Relaxed structures from a DFT study of interstitial H in amorphous InGaZnO4 of low density (5.24 g/cm³)

They can include metastable forms and reference structures, such as a clean host or a free molecule. Learned potentials proposed many of the starting structures, and made any amorphous part.

A periodic cell (24 Ga, 24 In, 96 O and 24 Zn atoms), relaxed in r2SCAN:
168
Lattice="13.4297 0 0 0 13.4297 0 0 0 13.4297" pbc="T T T"
Ga 2.652 0.912 0.002
O 5.411 9.876 0.018
Zn 4.108 6.017 0.091
In 7.753 5.273 0.187
O 6.814 2.019 0.297
O 8.783 9.831 0.335
O 4.106 2.064 0.407
O 12.463 2.154 0.623
O 11.263 7.875 0.819
O 9.881 1.527 1.049
Ga 9.629 11.272 1.131
O 1.742 2.666 1.316
O 2.96 4.999 1.278
O 1.873 13.305 1.274
O 8.47 6.56 1.567
Ga 4.889 10.697 1.56
O 5.093 12.633 1.559
In 9.455 8.331 1.654
O 12.309 13.054 1.734
O 7.965 3.859 1.847
In 13.134 8.159 1.778
Ga 3.401 3.254 2.031
In 0.39 1.101 2.073
Ga 6.667 2.635 2.151
In 11.137 2.839 2.172
O 3.227 10.513 2.21
O 10.724 10.385 2.342
O 8.629 12.214 2.339
O 1.604 7.678 2.506
Zn 9.281 0.519 2.593
Zn 2.91 12.407 2.551
O 10.829 4.728 2.834
O 6.279 10.564 2.765
O 5.066 3.107 2.862
Zn 8.945 5.161 2.88
Zn 12.361 11.515 2.905
O 7.435 1.2 2.974
In 6.632 12.668 3.006
O 0.07 9.88 3.067
In 2.23 5.889 3.233
Zn 2.106 9.387 3.282
O 12.664 2.26 3.544
O 12.041 7.392 3.459
O 8.586 8.635 3.526
O 0.328 4.926 3.557
O 2.772 3.874 3.747
O 1.604 1.456 3.884
Ga 12.05 5.605 3.91
O 10.089 1.566 3.968
Zn 9.697 10.339 3.955
Ga 0.977 3.219 4.17
Ga 6.754 9.711 4.303
O 3.014 12.491 4.435
O 8.178 5.521 4.592
O 6.226 7.977 4.643
O 12.132 12.669 4.577
Ga 11.729 1.037 4.692
Ga 7.973 7.318 4.726
Zn 4.419 3.317 4.815
In 12.688 8.837 4.843
O 3.307 6.52 4.927
Zn 8.19 1.147 4.998
O 6.642 13.173 5.016
O 8.174 10.728 5.101
Ga 2.567 0.653 5.229
O 2.92 9.328 5.163
Zn 4.462 8.072 5.401
O 11.038 9.96 5.363
Zn 3.768 11.11 5.476
O 4.151 1.528 5.552
O 6.762 2.441 5.627
O 5.597 10.518 5.609
O 11.805 5.539 5.727
O 0.967 3.608 5.964
O 0.503 7.626 6.043
In 7.792 4.119 6.095
O 0.345 10.359 6.078
O 8.788 7.94 6.239
Ga 6.913 11.744 6.202
Ga 5.692 1.067 6.43
O 11.932 1.51 6.441
In 12.175 11.701 6.44
O 4.522 4.383 6.474
Ga 1.614 9.091 6.501
In 0.265 5.526 6.601
Ga 3.419 5.836 6.627
O 8.852 0.442 6.656
O 1.601 0.672 6.801
In 9.476 9.857 6.822
O 9.536 3.55 6.964
Zn 10.146 1.764 7.245
Zn 10.949 4.733 7.321
In 0.221 2.281 7.356
O 7.193 5.534 7.432
O 4.464 7.3 7.415
O 3.277 11.467 7.403
O 5.873 12.856 7.368
O 10.512 11.465 7.6
O 1.983 5.774 7.747
O 7.836 11.024 7.723
In 8.695 6.905 8.006
O 12.732 4.249 8.119
In 1.601 12.425 8.054
O 5.433 1.865 8.225
Zn 4.949 3.644 8.18
O 2.085 8.937 8.248
Ga 5.833 6.421 8.285
Ga 4.846 11.687 8.324
O 13.036 12.332 8.26
In 9.071 12.732 8.422
O 10.38 6.046 8.737
O 9.519 8.818 8.754
Zn 1.311 7.253 8.884
O 5.44 10.052 8.878
O 10.46 0.85 9.018
O 7.014 7.626 9.066
O 0.205 1.691 9.313
Zn 12.263 0.251 9.381
O 5.023 5.146 9.36
In 3.846 8.804 9.352
In 7.537 9.838 9.407
O 12.996 6.927 9.516
O 7.561 0.223 9.71
Ga 5.839 0.806 9.672
In 11.124 7.814 9.681
O 4.773 12.681 9.887
In 12.507 4.936 10.102
O 1.985 12.645 10.123
O 2.499 7.315 10.447
O 9.008 11.538 10.409
Zn 1.412 0.966 10.529
O 10.756 3.767 10.514
Zn 10.373 1.898 10.623
Zn 3.881 5.976 10.655
O 5.088 7.732 11.02
Ga 3.451 12.009 11.04
Zn 7.059 7.414 11.071
O 3.506 10.147 11.135
O 5.529 1.616 11.313
O 7.696 9.249 11.345
Ga 8.257 12.985 11.307
Ga 9.772 5.013 11.437
O 11.191 9.024 11.382
O 12.022 0.887 11.472
O 11.188 6.26 11.502
O 8.217 6.01 11.626
Zn 9.855 10.356 11.729
O 0.127 4.228 11.802
O 9.119 1.096 11.9
O 3.436 4.572 11.942
Zn 12.925 2.449 12.128
O 1.63 1.826 12.181
Zn 1.716 7.649 12.159
Ga 4.363 8.925 12.289
In 5.096 3.288 12.38
Ga 11.793 7.702 12.528
O 3.673 13.008 12.55
O 7.065 12.365 12.563
O 9.198 3.899 12.844
Zn 7.162 10.399 12.801
In 1.763 3.913 13.031
O 10.287 11.967 13.013
O 0.134 7.785 13.079
In 5.584 0.284 13.152
O 3.341 7.73 13.231
Ga 8.627 2.213 13.285
O 5.751 5.032 13.259
In 11.376 0.27 13.382

A periodic cell (24 Ga, 1 H, 24 In, 96 O and 24 Zn atoms, charge +1), relaxed in r2SCAN:
169
Lattice="13.4297 0 0 0 13.4297 0 0 0 13.4297" pbc="T T T"
O 3.923 2.537 0.029
In 7.852 5.25 0.019
In 11.428 0.282 0.053
Zn 4.341 6.049 0.147
O 5.41 10.328 0.124
O 8.947 9.701 0.201
O 6.901 1.874 0.3
O 11.455 7.925 0.746
O 12.413 2.364 0.776
O 9.886 1.569 0.983
Ga 9.582 11.237 1.102
O 1.957 0.168 1.175
O 1.749 2.998 1.453
O 8.607 6.482 1.453
O 3.438 5.253 1.628
In 9.649 8.216 1.633
O 5.071 12.866 1.614
O 7.987 3.88 1.735
Ga 4.761 10.933 1.661
O 12.479 13.126 1.731
In 13.303 8.058 1.754
In 0.454 1.314 2.072
Ga 6.719 2.622 2.052
Ga 3.498 3.456 2.108
O 3.064 10.732 2.174
O 8.524 12.236 2.196
O 10.68 10.43 2.343
In 11.061 2.821 2.359
Zn 9.263 0.5 2.495
Zn 2.833 12.64 2.542
O 1.737 7.729 2.575
O 5.094 2.872 2.809
Zn 12.391 11.496 2.805
Zn 8.838 5.166 2.916
O 6.146 10.711 2.861
O 7.505 1.261 3.018
O 0.032 9.838 2.968
O 10.749 4.694 3.051
In 6.601 12.78 3.06
Zn 2.065 9.521 3.275
In 2.376 5.959 3.357
O 12.074 7.279 3.385
O 8.752 8.522 3.468
O 0.416 4.943 3.632
O 12.68 2.239 3.654
O 1.711 1.536 3.862
O 10.108 1.472 3.94
O 2.938 3.913 3.917
Ga 12.099 5.536 4.003
Zn 9.666 10.236 3.966
Ga 1.129 3.288 4.242
Ga 6.6 9.797 4.349
O 3.09 12.59 4.399
O 6.218 8.037 4.535
O 12.143 12.605 4.497
O 8.001 5.544 4.622
Ga 11.756 0.952 4.704
Ga 7.958 7.366 4.694
In 12.686 8.694 4.758
Zn 8.155 1.33 4.917
Zn 4.602 3.223 4.888
O 3.428 6.506 5.045
O 2.95 9.355 5.111
O 8.106 10.688 5.088
O 6.652 13.191 5.09
Ga 2.631 0.709 5.249
Zn 4.483 8.118 5.401
O 11.021 9.826 5.356
O 6.657 2.592 5.529
Zn 3.635 11.165 5.507
O 5.488 10.53 5.701
O 4.189 1.528 5.773
O 11.85 5.547 5.846
O 0.367 10.188 5.796
O 0.984 3.629 6.037
O 0.584 7.509 5.958
In 12.222 11.47 6.237
Ga 6.858 11.687 6.241
In 7.509 4.295 6.259
O 8.662 7.94 6.278
Ga 1.631 9.012 6.411
Ga 5.84 1.063 6.486
O 11.81 1.385 6.51
O 1.503 0.698 6.688
O 8.545 0.778 6.715
O 4.741 4.366 6.693
In 0.328 5.534 6.742
Ga 3.593 5.806 6.716
In 9.492 9.83 6.865
O 9.385 3.719 6.963
Zn 10.006 1.94 7.195
In 0.178 2.25 7.318
Zn 10.953 4.665 7.347
O 4.573 7.385 7.34
O 10.421 11.69 7.324
O 3.101 11.655 7.388
O 5.915 12.806 7.453
O 2.139 5.704 7.827
O 7.203 5.651 7.792
O 7.854 10.943 7.766
In 8.919 6.907 8.041
O 12.684 4.052 8.144
O 13.067 11.955 8.056
O 2.09 8.925 8.155
In 1.516 12.731 8.241
In 8.909 12.815 8.189
O 5.805 1.839 8.263
Ga 6.018 6.939 8.344
Ga 4.679 11.718 8.264
Zn 4.843 3.475 8.375
O 10.165 8.596 8.437
Zn 11.983 13.423 8.463
O 5.307 10.082 8.808
O 10.357 0.827 8.925
Zn 1.401 7.256 8.873
O 0.155 1.101 9.048
O 13.054 6.644 9.067
O 7.421 8.013 9.057
O 10.222 5.724 9.174
In 3.779 8.778 9.368
Ga 5.964 0.643 9.65
In 7.264 10.05 9.62
In 11.387 7.672 9.717
O 4.595 12.761 9.798
O 7.574 13.146 9.787
O 5.221 6.938 10.025
O 4.344 3.927 10.136
In 12.703 4.812 10.094
O 2.564 7.368 10.399
O 1.766 12.614 10.353
Zn 3.705 5.724 10.471
Zn 10.595 1.701 10.586
O 8.881 10.978 10.719
O 11.075 3.58 10.845
Zn 0.471 0.56 10.873
Zn 6.972 7.245 10.965
Ga 3.371 12.064 11.036
Ga 9.841 5.064 11.079
O 3.602 10.212 11.094
H 2.41 1.966 11.195
O 5.843 1.424 11.319
O 11.519 8.928 11.382
Ga 8.472 12.709 11.38
O 11.46 6.177 11.454
O 6.477 9.118 11.486
O 8.461 6.252 11.589
O 12.212 1.003 11.697
O 9.279 0.903 11.826
O 0.259 4.12 11.76
O 1.815 1.743 11.928
In 5.229 3.295 11.937
Zn 10.227 10.212 11.913
O 2.934 5.387 12.259
Zn 2.122 7.328 12.326
Ga 4.697 9.27 12.266
Zn 12.323 2.951 12.389
O 8.931 3.793 12.371
Ga 12.1 7.57 12.525
O 3.845 13.015 12.542
O 7.309 12.248 12.701
O 5.87 5.028 12.869
Zn 7.248 10.287 12.942
In 1.844 3.897 13.046
O 3.907 7.838 12.995
O 10.391 11.934 13.02
In 5.809 0.144 13.107
Ga 8.65 2.13 13.097
O 0.413 7.551 13.123
Ga 2.912 0.972 13.315

A periodic cell (24 Ga, 1 H, 24 In, 96 O and 24 Zn atoms, charge +1), relaxed in HSE06:
169
Lattice="13.4297 0 0 0 13.4297 0 0 0 13.4297" pbc="T T T"
In 11.461 0.273 0.074
Zn 4.333 6.049 0.149
O 8.947 9.72 0.216
O 5.438 10.272 0.158
O 6.926 1.837 0.32
O 12.436 2.374 0.791
O 11.43 7.924 0.765
O 9.92 1.58 0.967
Ga 9.596 11.244 1.119
O 1.982 0.192 1.189
O 1.775 3.007 1.427
O 8.577 6.464 1.41
In 9.596 8.193 1.584
O 5.102 12.854 1.607
O 7.95 3.886 1.723
O 3.471 5.271 1.659
Ga 4.788 10.931 1.668
O 12.526 13.138 1.733
In 13.285 8.069 1.761
In 0.478 1.332 2.075
Ga 6.709 2.614 2.051
Ga 3.497 3.478 2.118
O 8.506 12.28 2.134
O 3.091 10.726 2.174
In 11.092 2.814 2.367
O 10.682 10.481 2.377
Zn 9.252 0.535 2.475
Zn 2.83 12.618 2.546
O 1.72 7.717 2.561
O 5.084 2.868 2.799
Zn 12.396 11.508 2.82
Zn 8.837 5.16 2.887
O 6.152 10.721 2.885
O 7.5 1.273 3.033
O 10.756 4.683 3.039
O 0.032 9.831 2.973
In 6.622 12.781 3.053
In 2.365 5.961 3.347
Zn 2.072 9.506 3.256
O 12.108 7.272 3.398
O 8.796 8.472 3.453
O 0.418 4.935 3.632
O 12.692 2.232 3.657
O 1.707 1.546 3.874
O 10.132 1.468 3.927
O 2.929 3.919 3.915
Ga 12.102 5.53 3.998
Zn 9.685 10.173 3.984
Ga 1.132 3.292 4.255
Ga 6.588 9.804 4.37
O 3.038 12.576 4.413
O 6.237 8.042 4.539
O 12.155 12.606 4.525
O 8.02 5.542 4.614
Ga 11.767 0.951 4.71
Ga 7.973 7.363 4.698
In 12.695 8.686 4.764
Zn 8.151 1.32 4.925
Zn 4.587 3.231 4.899
O 3.4 6.5 5.035
O 2.948 9.346 5.11
O 8.111 10.659 5.096
O 6.67 13.181 5.082
Ga 2.626 0.709 5.252
Zn 4.48 8.091 5.381
O 11.032 9.799 5.384
Zn 3.624 11.16 5.518
O 6.677 2.598 5.568
O 4.205 1.509 5.733
O 5.488 10.543 5.71
O 11.863 5.534 5.84
O 0.361 10.172 5.804
O 0.977 3.631 6.045
O 0.572 7.509 5.978
In 7.569 4.292 6.247
In 12.223 11.45 6.242
Ga 6.869 11.687 6.238
O 8.69 7.928 6.279
Ga 1.632 9.004 6.41
Ga 5.833 1.063 6.484
O 11.836 1.398 6.512
O 1.551 0.74 6.729
O 8.592 0.749 6.7
O 4.672 4.35 6.695
In 0.33 5.53 6.73
Ga 3.567 5.809 6.707
In 9.499 9.818 6.883
O 9.413 3.714 6.977
Zn 10.023 1.929 7.205
In 0.189 2.262 7.333
O 4.574 7.363 7.309
O 10.435 11.66 7.345
Zn 10.972 4.677 7.36
O 3.107 11.666 7.403
O 5.916 12.805 7.435
O 2.115 5.723 7.819
O 7.203 5.655 7.755
O 7.861 10.944 7.77
O 13.088 11.973 8.03
In 8.903 6.914 8.053
O 2.105 8.922 8.149
O 12.706 4.073 8.163
In 1.526 12.739 8.239
In 8.93 12.805 8.179
O 5.769 1.83 8.26
Ga 6.003 6.923 8.324
Ga 4.689 11.724 8.263
Zn 11.998 0.005 8.448
Zn 4.789 3.455 8.367
O 10.136 8.597 8.47
O 5.296 10.087 8.823
O 10.363 0.812 8.932
Zn 1.387 7.268 8.879
O 0.152 1.112 9.049
O 7.395 8.006 9.043
O 13.043 6.667 9.136
O 10.211 5.742 9.174
In 3.766 8.795 9.384
Ga 5.962 0.654 9.65
In 7.258 10.035 9.608
In 11.367 7.677 9.735
O 7.58 13.178 9.747
O 4.607 12.762 9.799
O 5.204 6.929 9.997
O 4.297 3.926 10.131
In 12.69 4.825 10.111
O 1.777 12.622 10.343
O 2.557 7.392 10.404
Zn 3.685 5.737 10.487
Zn 10.59 1.691 10.596
O 8.855 10.988 10.719
O 11.066 3.587 10.844
Zn 0.469 0.568 10.87
Zn 6.949 7.239 10.951
Ga 3.378 12.073 11.033
Ga 9.832 5.065 11.084
O 3.614 10.224 11.109
H 2.411 1.954 11.19
O 5.859 1.44 11.316
Ga 8.429 12.727 11.343
O 11.498 8.931 11.39
O 11.432 6.186 11.474
O 6.471 9.117 11.472
O 8.425 6.218 11.572
O 12.208 1.002 11.719
O 9.26 0.89 11.82
O 0.251 4.113 11.756
O 1.817 1.74 11.921
In 5.202 3.298 11.902
Zn 10.242 10.262 11.905
O 2.903 5.399 12.275
Zn 2.104 7.351 12.336
Ga 4.702 9.272 12.277
Zn 12.313 2.953 12.397
O 8.929 3.781 12.376
Ga 12.075 7.583 12.54
O 3.853 13.03 12.534
O 7.261 12.246 12.642
O 5.852 5.013 12.839
Zn 7.255 10.294 12.917
In 1.841 3.883 13.019
O 3.905 7.838 12.982
In 5.81 0.157 13.105
Ga 8.657 2.117 13.096
O 0.386 7.583 13.133
O 10.438 11.93 13.055
Ga 2.917 0.979 13.312
O 3.927 2.537 13.418
In 7.823 5.22 13.428

A periodic cell (24 Ga, 1 H, 24 In, 96 O and 24 Zn atoms, charge +1), relaxed in r2SCAN:
169
Lattice="13.4297 0 0 0 13.4297 0 0 0 13.4297" pbc="T T T"
In 11.472 0.297 0.024
In 7.822 5.217 0.027
Zn 4.316 5.964 0.08
O 4.128 2.177 0.176
O 8.922 9.752 0.201
O 5.432 10.094 0.245
O 6.986 1.837 0.371
O 12.448 2.402 0.753
O 11.415 7.918 0.768
O 9.936 1.555 0.984
Ga 9.621 11.255 1.115
O 1.93 0.077 1.25
O 1.79 2.998 1.441
O 8.571 6.486 1.443
O 3.515 5.239 1.628
In 9.577 8.233 1.605
Ga 4.792 10.901 1.69
O 5.059 12.817 1.65
O 12.452 13.155 1.747
O 8.024 3.872 1.76
In 13.256 8.089 1.786
Ga 3.543 3.415 2.047
In 0.481 1.32 2.051
Ga 6.752 2.62 2.077
O 3.105 10.68 2.233
In 11.084 2.841 2.331
O 10.709 10.42 2.346
O 8.579 12.227 2.25
Zn 9.299 0.515 2.504
O 1.712 7.72 2.537
Zn 2.874 12.597 2.573
O 5.138 2.91 2.847
Zn 12.409 11.512 2.783
Zn 8.855 5.179 2.907
O 6.196 10.708 2.882
O 7.537 1.252 3.046
O 10.766 4.717 3.019
O 0.035 9.852 3.035
In 6.624 12.78 3.043
In 2.403 5.944 3.291
Zn 2.077 9.478 3.293
O 12.056 7.312 3.418
O 8.706 8.548 3.461
O 12.701 2.279 3.647
O 0.422 4.975 3.641
O 1.69 1.528 3.873
O 10.144 1.509 3.942
O 2.933 3.904 3.866
Zn 9.637 10.26 3.936
Ga 12.099 5.552 3.985
Ga 1.139 3.299 4.201
Ga 6.624 9.778 4.359
O 3.094 12.576 4.436
O 12.169 12.646 4.489
O 8.019 5.541 4.621
O 6.215 8.025 4.569
Ga 11.781 0.998 4.695
Ga 7.957 7.359 4.695
Zn 4.598 3.232 4.834
In 12.663 8.716 4.802
Zn 8.159 1.299 4.931
O 3.385 6.546 5.009
O 8.121 10.683 5.128
O 6.614 13.178 5.087
Ga 2.619 0.709 5.233
O 2.906 9.372 5.161
Zn 4.466 8.136 5.408
O 10.981 9.871 5.351
Zn 3.657 11.163 5.531
O 6.697 2.538 5.57
O 5.495 10.495 5.715
O 4.154 1.556 5.767
O 11.841 5.549 5.829
O 0.28 10.202 5.948
O 1.012 3.633 6.008
O 0.559 7.547 5.996
In 7.492 4.291 6.239
In 12.144 11.515 6.188
Ga 6.853 11.684 6.24
O 8.701 7.927 6.266
Ga 5.788 1.029 6.456
O 11.855 1.322 6.547
Ga 1.609 9.04 6.469
O 8.702 0.617 6.628
O 4.778 4.395 6.556
O 1.478 0.671 6.68
In 0.331 5.537 6.682
Ga 3.588 5.803 6.656
O 9.379 3.696 6.941
In 9.48 9.832 6.877
Zn 9.991 1.925 7.174
In 0.211 2.285 7.303
Zn 10.932 4.678 7.325
O 4.546 7.369 7.331
O 3.091 11.642 7.417
O 5.888 12.776 7.435
O 10.533 11.643 7.507
O 7.176 5.646 7.78
O 2.133 5.702 7.776
O 7.87 10.951 7.787
In 8.889 6.906 8.041
O 12.686 4.057 8.107
O 13.15 11.97 8.133
O 5.771 1.804 8.219
Zn 4.913 3.493 8.235
O 2.057 8.925 8.223
In 8.914 12.795 8.244
Ga 4.684 11.696 8.286
In 1.674 12.874 8.324
Ga 5.98 6.92 8.352
Zn 11.994 0.13 8.453
O 10.103 8.63 8.482
H 12.973 11.212 8.703
O 5.291 10.066 8.839
O 10.324 0.849 8.927
Zn 1.378 7.211 8.851
O 0.198 1.09 9.03
O 10.221 5.733 9.139
O 13.009 6.675 9.054
O 7.388 7.995 9.056
In 3.765 8.734 9.406
In 7.25 10.029 9.634
Ga 5.882 0.697 9.68
In 11.332 7.673 9.73
O 4.529 12.771 9.792
O 7.506 13.209 9.767
O 4.501 4.065 9.938
In 12.642 4.841 10.047
O 5.148 7.017 10.024
Zn 3.652 5.698 10.443
O 2.475 7.271 10.438
O 1.726 12.576 10.384
Zn 10.527 1.706 10.607
O 8.804 11.046 10.744
O 11.033 3.599 10.777
Zn 0.592 0.762 10.918
Zn 6.933 7.229 10.973
Ga 9.817 5.062 11.102
O 3.576 10.145 11.131
Ga 3.348 12.022 11.059
O 5.74 1.513 11.314
O 11.474 8.98 11.374
Ga 8.307 12.772 11.396
O 11.402 6.227 11.452
O 6.479 9.112 11.5
O 12.167 1.044 11.645
O 8.417 6.22 11.567
O 9.212 0.912 11.827
O 0.142 4.252 11.77
In 4.921 3.357 11.892
Zn 10.182 10.277 11.905
O 1.691 1.725 12.136
O 3.237 4.812 12.193
Zn 2.029 7.587 12.298
Ga 4.71 9.205 12.283
Zn 12.259 2.978 12.356
O 9.051 3.815 12.466
Ga 12.036 7.619 12.528
O 3.788 12.882 12.596
O 7.117 12.31 12.689
O 5.883 4.987 12.847
In 1.714 3.686 12.928
O 3.845 7.732 12.884
Zn 7.207 10.362 12.957
O 10.424 11.947 13.04
Ga 8.674 2.141 13.131
O 0.362 7.668 13.113
In 5.658 0.33 13.156
Ga 2.801 0.865 13.3

A periodic cell (24 Ga, 1 H, 24 In, 96 O and 24 Zn atoms, charge +1), relaxed in HSE06:
169
Lattice="13.4297 0 0 0 13.4297 0 0 0 13.4297" pbc="T T T"
In 11.5 0.287 0.047
In 7.794 5.188 0.011
O 4.178 2.1 0.083
Zn 4.306 5.954 0.097
O 8.916 9.773 0.214
O 5.454 10.053 0.26
O 7.008 1.799 0.387
O 12.488 2.422 0.779
O 11.389 7.943 0.778
O 9.974 1.581 0.962
Ga 9.624 11.268 1.127
O 1.955 0.095 1.261
O 1.849 2.996 1.412
O 8.556 6.464 1.401
In 9.522 8.212 1.553
O 5.072 12.802 1.647
O 3.524 5.288 1.684
Ga 4.819 10.891 1.685
O 7.971 3.883 1.752
In 13.23 8.111 1.79
O 12.496 13.177 1.751
In 0.518 1.336 2.055
Ga 6.724 2.616 2.066
Ga 3.518 3.484 2.119
O 3.136 10.673 2.235
O 8.549 12.292 2.169
In 11.127 2.836 2.342
O 10.703 10.486 2.38
Zn 9.273 0.569 2.472
O 1.678 7.727 2.536
Zn 2.911 12.59 2.562
O 5.113 2.918 2.839
Zn 12.406 11.534 2.797
Zn 8.85 5.168 2.883
O 6.214 10.714 2.886
O 10.769 4.701 3.02
O 0.024 9.853 3.043
In 6.637 12.785 3.028
O 7.517 1.271 3.059
In 2.368 5.974 3.311
Zn 2.075 9.485 3.277
O 12.081 7.306 3.428
O 8.748 8.495 3.442
O 0.412 4.969 3.641
O 12.719 2.27 3.66
O 10.167 1.505 3.923
O 1.7 1.556 3.88
O 2.911 3.936 3.902
Ga 12.092 5.55 3.989
Zn 9.657 10.187 3.954
Ga 1.123 3.308 4.229
Ga 6.61 9.787 4.366
O 3.045 12.571 4.44
O 12.182 12.647 4.523
O 8.032 5.541 4.615
O 6.229 8.032 4.564
Ga 11.787 0.995 4.703
Ga 7.966 7.357 4.696
In 12.676 8.705 4.805
Zn 8.152 1.293 4.936
Zn 4.59 3.244 4.856
O 3.364 6.55 5.013
O 8.123 10.653 5.128
O 6.638 13.17 5.075
Ga 2.618 0.714 5.23
O 2.901 9.367 5.161
Zn 4.466 8.122 5.396
O 10.991 9.835 5.377
Zn 3.639 11.164 5.532
O 6.714 2.551 5.602
O 4.176 1.535 5.724
O 5.49 10.509 5.708
O 11.85 5.543 5.833
O 0.986 3.643 6.026
O 0.552 7.541 6.008
O 0.275 10.183 5.959
In 7.549 4.29 6.232
In 12.14 11.484 6.187
Ga 6.862 11.68 6.23
O 8.712 7.918 6.268
Ga 5.79 1.026 6.449
Ga 1.612 9.027 6.471
O 8.738 0.604 6.615
O 11.875 1.338 6.552
O 4.721 4.385 6.575
O 1.523 0.72 6.712
In 0.323 5.539 6.693
Ga 3.566 5.808 6.658
In 9.482 9.819 6.889
O 9.405 3.695 6.955
Zn 10.002 1.92 7.187
In 0.217 2.298 7.326
Zn 10.948 4.692 7.35
O 4.554 7.354 7.31
O 3.093 11.655 7.423
O 5.888 12.769 7.412
O 10.537 11.624 7.501
O 2.112 5.718 7.775
O 7.181 5.652 7.751
O 7.877 10.95 7.783
In 8.879 6.915 8.048
O 12.7 4.072 8.138
O 13.156 11.976 8.112
O 5.74 1.789 8.207
Zn 4.879 3.474 8.242
O 2.076 8.914 8.219
In 8.93 12.79 8.224
Ga 5.976 6.911 8.334
Ga 4.689 11.698 8.277
In 1.675 12.878 8.314
Zn 12.002 0.138 8.43
O 10.095 8.623 8.491
H 12.988 11.229 8.692
O 5.283 10.068 8.842
O 10.331 0.834 8.933
Zn 1.371 7.218 8.87
O 0.197 1.09 9.03
O 7.375 7.995 9.044
O 10.212 5.751 9.138
O 13.002 6.689 9.112
In 3.765 8.733 9.416
In 7.24 10.024 9.622
Ga 5.888 0.693 9.665
In 11.318 7.675 9.742
O 7.518 13.216 9.722
O 4.541 12.762 9.787
O 4.473 4.055 9.946
O 5.14 7.014 9.998
In 12.631 4.852 10.073
O 1.735 12.566 10.361
Zn 3.653 5.702 10.473
O 2.476 7.283 10.451
Zn 10.524 1.696 10.617
O 11.025 3.606 10.788
O 8.773 11.043 10.753
Zn 0.585 0.744 10.916
Zn 6.926 7.233 10.958
Ga 3.353 12.007 11.044
Ga 9.808 5.062 11.115
O 3.584 10.132 11.132
O 5.789 1.519 11.286
O 11.456 8.983 11.372
Ga 8.268 12.784 11.364
O 11.38 6.238 11.47
O 6.469 9.111 11.485
O 8.389 6.193 11.556
O 12.161 1.047 11.672
O 9.194 0.898 11.819
O 0.142 4.245 11.774
In 4.923 3.339 11.873
Zn 10.192 10.316 11.902
O 1.678 1.702 12.141
O 3.236 4.794 12.215
Zn 2.013 7.627 12.306
Ga 4.712 9.196 12.294
Zn 12.258 2.977 12.374
O 9.033 3.804 12.462
Ga 12.016 7.639 12.54
O 7.069 12.314 12.636
O 3.785 12.853 12.582
O 5.864 4.964 12.842
In 1.719 3.656 12.901
O 3.839 7.727 12.883
Zn 7.205 10.376 12.929
In 5.644 0.345 13.134
Ga 8.677 2.127 13.123
O 0.338 7.711 13.123
O 10.471 11.94 13.069
Ga 2.809 0.842 13.282
